Relaxed crystal structures

LuGe2 (Cmcm), relaxed in PBEsol:
{"group": "Cmcm", "cell": {"a": 3.946, "b": 15.255, "c": 3.836}, "sites": [["Lu", "4c", 0, 0.1023, 0.25], ["Ge", "4c", 0, 0.444, 0.25], ["Ge", "4c", 0, 0.7481, 0.25]]}
